Relaxed structures: Na(110) on SrF2(111) (fluorite structure)

The metal film is strained to fit the substrate, and the learned potential PET-MAD placed it. DFT then relaxed the substrate's upper half and the film's two nearest planes, with the rest of the film rigid.

The strained film alone (24 Na atoms), relaxed in r2SCAN+rVV10:
24
Lattice="6.1129 3.5293 0 -8.1506 7.0586 0 0 0 30.9383" pbc="T T F"
Na 3.608 5.226 16.433
Na -5.148 8.126 16.449
Na 0.463 3.592 16.492
Na -2.296 5.92 16.472
Na 0.85 7.531 16.454
Na -2 9.741 16.537
Na 0.205 1.401 19.396
Na 3.247 3.179 19.406
Na -2.513 3.752 19.406
Na -5.257 6.077 19.414
Na 0.525 5.547 19.451
Na -2.22 7.845 19.498
Na 0.325 3.463 22.431
Na 3.382 5.228 22.431
Na -2.392 5.816 22.431
Na 0.665 7.581 22.431
Na -5.109 8.169 22.431
Na -2.052 9.933 22.431
Na 0.155 1.404 25.407
Na 3.212 3.169 25.407
Na -2.561 3.757 25.407
Na 0.495 5.522 25.407
Na -5.278 6.11 25.407
Na -2.222 7.875 25.407

The substrate's slab alone (30 F and 15 Sr atoms), relaxed in r2SCAN+rVV10:
45
Lattice="6.1129 3.5293 0 -8.1506 7.0586 0 0 0 30.9383" pbc="T T F"
F 0.007 2.352 5.5
F -6.106 5.881 5.5
F -2.031 5.881 5.5
F 2.044 5.881 5.5
F -4.069 9.411 5.5
Sr -4.071 4.706 6.324
Sr 0.004 4.706 6.324
Sr 4.079 4.706 6.324
Sr -6.109 8.235 6.324
Sr -2.033 8.235 6.324
F -2.032 3.53 7.172
F 2.043 3.53 7.172
F -8.145 7.059 7.172
F -4.07 7.059 7.172
F 0.005 7.059 7.172
F -4.074 4.705 8.812
F 0.002 4.705 8.812
F 4.077 4.705 8.812
F -6.111 8.234 8.812
F -2.036 8.234 8.812
Sr 0 0 9.662
Sr -2.038 3.529 9.662
Sr 2.038 3.529 9.662
Sr -4.075 7.059 9.662
Sr 0 7.059 9.662
F 0.001 2.353 10.514
F 4.076 2.353 10.514
F -6.112 5.882 10.514
F -2.036 5.882 10.514
F 2.039 5.882 10.514
F -2.036 3.525 12.153
F 2.039 3.525 12.153
F -4.074 7.055 12.153
F 0.001 7.055 12.153
F -2.036 10.584 12.153
Sr -0.001 2.35 13.002
Sr -6.114 5.88 13.002
Sr -2.038 5.88 13.002
Sr 2.037 5.88 13.002
Sr -4.076 9.409 13.002
F -4.075 4.703 13.824
F 0 4.703 13.824
F 4.075 4.703 13.824
F -6.113 8.232 13.824
F -2.038 8.232 13.824

The strained film alone (24 Na atoms), relaxed in r2SCAN+rVV10:
24
Lattice="6.1129 3.5293 0 -8.1506 7.0586 0 0 0 30.9383" pbc="T T F"
Na 0.465 2.821 16.054
Na 3.521 4.586 16.054
Na -2.252 5.174 16.054
Na 0.804 6.939 16.054
Na -4.969 7.527 16.054
Na -1.912 9.292 16.054
Na 0.295 0.763 19.03
Na 3.351 2.527 19.03
Na -2.422 3.115 19.03
Na 0.635 4.88 19.03
Na -5.139 5.468 19.03
Na -2.082 7.233 19.03
Na 0.465 2.821 22.006
Na 3.521 4.586 22.006
Na -2.252 5.174 22.006
Na 0.804 6.939 22.006
Na -4.969 7.527 22.006
Na -1.912 9.292 22.006
Na 0.295 0.763 24.983
Na 3.351 2.527 24.983
Na -2.422 3.115 24.983
Na 0.635 4.88 24.983
Na -5.139 5.468 24.983
Na -2.082 7.233 24.983
